Relaxed structures from a DFT study of the reaction O2* → 2 O* on Si-terminated tetragonal MoSi2(112) precovered with 12.1 O per nm²

They can include metastable forms and reference structures, such as a clean host or a free molecule. Learned potentials proposed many of the starting structures, and made any amorphous part.

A slab (Mo24O15Si60), relaxed in rev-vdW-DF2 with the first 48 atoms held:
99
Lattice="12.8556 0 0 -3.222 9.6417 0 0 0 22.5" pbc="T T F"
Si 3.178 3.18 6
Si 9.606 3.18 6
Si -0.039 6.394 6
Si 6.389 6.394 6
Si 3.172 9.608 6
Si 9.6 9.608 6
Si 5.609 2.397 6.673
Si 12.036 2.397 6.673
Si 2.392 5.611 6.673
Si 8.82 5.611 6.673
Si -0.825 8.825 6.673
Si 5.603 8.825 6.673
Mo 1.581 1.583 7.321
Mo 8.009 1.583 7.321
Mo 4.793 4.797 7.321
Mo 11.22 4.797 7.321
Mo 1.576 8.011 7.321
Mo 8.004 8.011 7.321
Si 3.982 0.769 7.968
Si 10.41 0.769 7.968
Si 0.765 3.983 7.968
Si 7.193 3.983 7.968
Si 3.977 7.197 7.968
Si 10.404 7.197 7.968
Si 3.196 3.199 8.641
Si 9.624 3.199 8.641
Si -0.02 6.413 8.641
Si 6.407 6.413 8.641
Si 3.191 9.627 8.641
Si 9.619 9.627 8.641
Mo 5.597 2.385 9.289
Mo 12.024 2.385 9.289
Mo 2.38 5.599 9.289
Mo 8.808 5.599 9.289
Mo -0.836 8.813 9.289
Mo 5.591 8.813 9.289
Si 1.57 1.571 9.937
Si 7.997 1.571 9.937
Si 4.781 4.785 9.937
Si 11.209 4.785 9.937
Si 1.564 7.999 9.937
Si 7.992 7.999 9.937
Si 4 0.787 10.609
Si 10.428 0.787 10.609
Si 0.784 4.001 10.609
Si 7.212 4.001 10.609
Si 3.995 7.215 10.609
Si 10.423 7.215 10.609
Mo 9.607 3.205 11.203
Mo -0.03 6.418 11.183
Mo 6.419 6.412 11.217
Mo 3.181 9.624 11.207
Mo 9.611 9.596 11.219
Mo 3.191 3.187 11.259
Si 8.856 5.589 11.94
Si 5.573 2.359 11.961
Si 12.001 2.4 12.035
Si 2.327 5.625 12.001
Si -0.791 8.785 11.958
Si 5.604 8.79 12.168
Si 1.581 1.57 12.483
Si 8.145 1.619 12.496
Si -1.569 4.934 12.532
Si 4.862 4.858 12.482
Si 1.651 8.076 12.543
Si 8.011 8.077 12.675
Mo 0.767 4.024 13.124
Mo 7.233 3.955 13.139
Mo 3.946 7.183 13.146
Mo 3.987 0.763 13.221
Mo 10.48 0.798 13.187
Mo -2.401 7.309 13.151
Si 2.845 2.905 13.959
O 8.562 7.244 14.307
Si 8.256 5.665 14.596
Si -0.736 8.829 14.554
Si 3.884 9.043 14.645
O 6.01 0.734 14.795
Si 6.778 2.238 14.763
O 10.445 2.685 14.845
O 6.646 5.287 14.848
O -2.41 9.08 14.803
Si 2.86 5.855 14.934
O -0.832 7.114 14.857
Si -0.719 3.194 15.019
Si 0.079 5.646 14.998
Si 12.234 0.385 15.063
Si 8.969 3.413 15.065
Si 5.353 6.389 15.061
Si 6.63 9.011 15.36
O -0.112 1.825 15.734
O 9.187 4.941 15.746
O 5.053 9.58 15.672
O 1.479 6.14 15.792
O 6.317 7.455 15.874
O 7.886 2.503 15.985
O -0.74 4.565 15.989
O 4.164 5.583 15.968
O 7.988 9.399 16.245
